Relaxed structures: Cmc21 WP2(021) on P6/mmm TaB2(10-11)

4 cells of WP2(021) on 7 of TaB2(10-11), with [100] along [1-10-1]; the film is strained by −0.7% and −2.5% in the plane and +1.1% along its normal. The learned potential PET-MAD placed the film on the substrate, for up to three pairs of terminations. DFT then relaxed up to 6 Å on each side of the interface, with the rest of the substrate held and the rest of the film rigid, and the same atoms of each slab alone.

The interface (84 B, 64 P, 42 Ta and 32 W atoms), relaxed in r2SCAN+rVV10:
222
Lattice="-4.623 -4.2523 0 7.7049 -12.757 0 0 0 40.32" pbc="T T F"
B 3.084 -15.171 6.695
B 1.543 -10.919 6.695
B 4.625 -10.919 6.695
B -3.08 -6.666 6.695
B 0.002 -6.666 6.695
B 3.084 -6.666 6.695
B -1.539 -2.414 6.695
B 4.624 -14.518 6.97
B 0.001 -10.266 6.97
B 3.083 -10.266 6.97
B 6.165 -10.266 6.97
B -1.54 -6.013 6.97
B 1.542 -6.013 6.97
B 0.001 -1.761 6.97
Ta 3.083 -12.699 7.101
Ta 6.165 -12.699 7.101
Ta -1.54 -8.447 7.101
Ta 1.542 -8.447 7.101
Ta 4.624 -8.447 7.101
Ta -3.081 -4.194 7.101
Ta 0.001 -4.194 7.101
B 1.542 -13.423 8.736
B 4.624 -13.423 8.736
B 0.001 -9.17 8.736
B 3.083 -9.17 8.736
B -1.54 -4.918 8.736
B 1.542 -4.918 8.736
B 0.001 -0.666 8.736
Ta 3.083 -15.238 9.092
Ta 1.542 -10.986 9.092
Ta 4.625 -10.986 9.092
Ta -3.081 -6.734 9.092
Ta 0.002 -6.734 9.092
Ta 3.084 -6.734 9.092
Ta -1.54 -2.481 9.092
B 3.082 -12.832 9.415
B 6.164 -12.832 9.415
B -1.541 -8.58 9.415
B 1.541 -8.58 9.415
B 4.623 -8.58 9.415
B -3.082 -4.327 9.415
B 0 -4.327 9.415
B 0 -11.684 10.806
B 3.082 -11.684 10.806
B 6.164 -11.684 10.806
B -1.541 -7.432 10.806
B 1.541 -7.432 10.806
B -3.082 -3.18 10.806
B 0 -3.18 10.806
Ta 1.541 -13.528 11.149
Ta 4.623 -13.528 11.149
Ta 0 -9.275 11.149
Ta 3.082 -9.275 11.149
Ta -1.541 -5.023 11.149
Ta 1.541 -5.023 11.149
Ta 0 -0.771 11.149
B 3.082 -15.377 11.498
B 1.541 -11.125 11.498
B 4.623 -11.125 11.498
B 0 -6.873 11.498
B 3.082 -6.873 11.498
B -1.541 -2.62 11.498
B 1.541 -2.62 11.498
B 3.082 -14.261 12.883
B 1.541 -10.008 12.883
B 4.623 -10.008 12.883
B -3.082 -5.756 12.883
B 0 -5.756 12.883
B 3.082 -5.756 12.883
B -1.541 -1.504 12.883
Ta 0.003 -11.842 13.229
Ta 3.085 -11.842 13.202
Ta 6.166 -11.84 13.205
Ta -1.538 -7.598 13.234
Ta 1.54 -7.596 13.241
Ta -3.085 -3.338 13.202
Ta 0.01 -3.342 13.215
B 1.549 -13.687 13.571
B 4.616 -13.691 13.561
B 0.005 -9.435 13.598
B 3.074 -9.433 13.584
B -1.534 -5.194 13.579
B 1.543 -5.188 13.59
B -0.003 -0.944 13.578
B 3.076 -16.802 14.94
B 4.621 -12.562 14.939
B 1.53 -12.539 14.948
B -1.547 -4.033 14.912
B 0.012 -8.279 15.004
B 3.085 -8.281 15.006
B 1.557 -4.03 14.975
Ta 4.619 -10.135 15.249
Ta 3.07 -14.411 15.282
Ta 1.549 -10.118 15.309
Ta -3.08 -5.891 15.295
Ta 0.025 -5.878 15.325
Ta 3.088 -5.872 15.314
Ta -1.558 -1.651 15.259
B 3.078 -12.012 15.631
B 6.155 -11.989 15.642
B -3.102 -3.47 15.632
B -1.512 -7.699 15.724
B 1.554 -7.714 15.732
B 4.626 -7.707 15.692
B 0.008 -3.481 15.662
B 3.099 -10.879 17.004
B 6.135 -10.902 17.108
B -0.039 -2.328 17.104
B 0.031 -10.817 17.192
B -1.512 -6.533 17.216
Ta -1.58 -4.088 17.245
Ta 3.045 -16.919 17.256
Ta 1.496 -12.726 17.299
Ta 4.583 -12.707 17.342
B 1.592 -6.604 17.281
Ta 1.628 -4.158 17.338
Ta 3.151 -8.455 17.412
Ta 0.036 -8.427 17.398
B 4.556 -15.088 17.481
B 4.605 -10.316 17.563
B -1.567 -1.703 17.637
B 3.127 -6.014 17.703
B 1.616 -10.324 17.771
B -3.141 -5.976 17.76
B 0.067 -6.045 17.929
B 2.938 -14.597 17.977
P 2.382 -10.47 19.572
P 4.95 -8.348 19.617
P 3.995 -11.984 19.748
P -1.393 -3.995 19.689
P 1.064 -1.885 19.686
P 1.96 -14.163 19.801
P -2.285 -7.866 19.846
P 0.005 -5.609 19.875
P 0.651 -8.528 20.531
P 6.933 -12.781 21.049
P 3.031 -6.414 21.082
P 4.633 -14.887 21.153
W 3.117 -8.793 21.203
W 0.803 -10.912 21.318
W -0.701 -2.397 21.333
W -3.032 -4.524 21.392
W 5.319 -11.091 21.68
W 3.008 -13.206 21.759
W -0.911 -6.864 21.75
W 1.42 -4.764 21.785
P 2.955 -10.866 22.51
P 5.272 -8.787 22.527
P -0.9 -4.552 22.602
P 1.43 -2.419 22.599
P 2.517 -15.022 23.399
P 4.85 -12.881 23.384
P -1.333 -8.666 23.388
P 0.948 -6.59 23.37
P 0.123 -10.185 23.598
P 2.429 -8.087 23.568
P -3.745 -3.8 23.629
P -1.425 -1.678 23.613
P 2.926 -10.86 24.685
P 5.233 -8.743 24.697
P -0.923 -4.486 24.741
P 1.383 -2.362 24.744
W 3.038 -13.29 25.052
W 5.349 -11.164 25.052
W -0.815 -6.911 25.052
W 1.497 -4.785 25.052
W 1.327 -9.196 25.526
W 3.638 -7.069 25.526
W -2.526 -2.817 25.526
W -0.214 -0.691 25.526
P 2.853 -15.382 26.321
P 5.164 -13.256 26.321
P -1 -9.004 26.321
P 1.312 -6.877 26.321
P 0.895 -11.018 27.131
P 3.207 -8.892 27.131
P -2.957 -4.64 27.131
P -0.646 -2.514 27.131
P 2.341 -12.582 27.342
P 4.653 -10.456 27.342
P -1.511 -6.204 27.342
P 0.8 -4.078 27.342
P 2.831 -15.366 28.47
P 5.143 -13.24 28.47
P -1.021 -8.988 28.47
P 1.29 -6.862 28.47
W 1.409 -9.282 28.802
W 3.72 -7.156 28.802
W -2.444 -2.904 28.802
W -0.132 -0.778 28.802
W 1.197 -13.653 29.257
W 3.508 -11.527 29.257
W -2.656 -7.275 29.257
W -0.344 -5.149 29.257
P 1.2 -11.358 30.145
P 3.512 -9.231 30.145
P -2.652 -4.979 30.145
P -0.341 -2.853 30.145
P 3.102 -13.395 30.791
P 5.413 -11.269 30.791
P -0.751 -7.017 30.791
P 1.561 -4.891 30.791
P 4.55 -14.928 31.049
P 6.862 -12.802 31.049
P 0.697 -8.55 31.049
P 3.009 -6.424 31.049
W 1.32 -13.78 32.369
W 3.631 -11.654 32.369
P 1.17 -11.31 32.377
P 3.482 -9.184 32.377
W -2.533 -7.401 32.369
W -0.221 -5.275 32.369
P -2.682 -4.932 32.377
P -0.371 -2.806 32.377
W 3.368 -15.965 32.854
W 5.679 -13.838 32.854
W -0.485 -9.586 32.854
W 1.827 -7.46 32.854
P 3.397 -13.695 33.764
P 5.708 -11.568 33.764
P -0.455 -7.316 33.764
P 1.856 -5.19 33.764

The strained slab of Cmc21 WP2(021) alone (64 P and 32 W atoms), relaxed in r2SCAN+rVV10:
96
Lattice="-4.623 -4.2523 0 7.7049 -12.757 0 0 0 28" pbc="T T F"
P -1.49 -3.741 6.847
P 0.645 -1.423 6.782
P 2.724 -10.502 7.147
P 5.031 -8.371 7.142
P 1.924 -14.222 7.22
P 4.229 -12.109 7.222
P 0.006 -5.308 7.36
P -2.551 -7.166 7.517
P 0.793 -8.439 8.471
P 3.118 -6.298 8.468
P 4.689 -14.864 8.618
P 6.997 -12.734 8.629
W -2.959 -4.486 8.721
W -0.637 -2.344 8.715
W 0.891 -10.837 8.773
W 3.196 -8.703 8.768
W 3.061 -13.154 9.205
W 5.372 -11.026 9.197
W -0.826 -6.74 9.202
W 1.49 -4.608 9.204
P 0.713 -12.947 10.008
P 3.027 -10.819 10.007
P -0.799 -4.469 10.037
P -3.12 -6.589 10.073
P 2.594 -14.956 10.845
P 4.908 -12.828 10.846
P -1.249 -8.587 10.854
P 1.062 -6.462 10.855
P 0.204 -10.115 11.056
P 2.517 -7.989 11.055
P -3.651 -3.731 11.051
P -1.343 -1.609 11.051
P 0.695 -12.913 12.164
P 3.007 -10.787 12.164
P -3.16 -6.531 12.221
P -0.85 -4.404 12.189
W 3.119 -13.211 12.509
W 5.431 -11.084 12.509
W -0.733 -6.832 12.509
W 1.578 -4.706 12.509
W 1.409 -9.116 12.983
W 3.72 -6.99 12.983
W -2.444 -2.738 12.983
W -0.132 -0.611 12.983
P 2.934 -15.303 13.778
P 5.246 -13.177 13.778
P -0.918 -8.924 13.778
P 1.393 -6.798 13.778
P 0.977 -10.939 14.588
P 3.288 -8.813 14.588
P -2.876 -4.56 14.588
P -0.564 -2.434 14.588
P 2.423 -12.503 14.799
P 4.734 -10.377 14.799
P -1.43 -6.124 14.799
P 0.882 -3.998 14.799
P 2.913 -15.287 15.927
P 5.224 -13.161 15.927
P -0.94 -8.908 15.927
P 1.372 -6.782 15.927
W 1.49 -9.203 16.259
W 3.802 -7.077 16.259
W -2.362 -2.825 16.259
W -0.051 -0.698 16.259
W 1.278 -13.574 16.715
W 3.59 -11.448 16.715
W -2.574 -7.195 16.715
W -0.263 -5.069 16.715
P 1.282 -11.278 17.603
P 3.593 -9.152 17.603
P -2.57 -4.9 17.603
P -0.259 -2.773 17.603
P 3.184 -13.316 18.248
P 5.495 -11.19 18.248
P -0.669 -6.937 18.248
P 1.643 -4.811 18.248
P 4.632 -14.849 18.506
P 6.943 -12.723 18.506
P 0.779 -8.471 18.506
P 3.091 -6.344 18.506
W 1.402 -13.701 19.826
W 3.713 -11.574 19.826
P 1.252 -11.231 19.834
P 3.563 -9.105 19.834
W -2.451 -7.322 19.826
W -0.139 -5.196 19.826
P -2.601 -4.852 19.834
P -0.289 -2.726 19.834
W 3.45 -15.885 20.311
W 5.761 -13.759 20.311
W -0.403 -9.507 20.311
W 1.909 -7.381 20.311
P 3.479 -13.615 21.222
P 5.79 -11.489 21.222
P -0.374 -7.237 21.222
P 1.938 -5.111 21.222
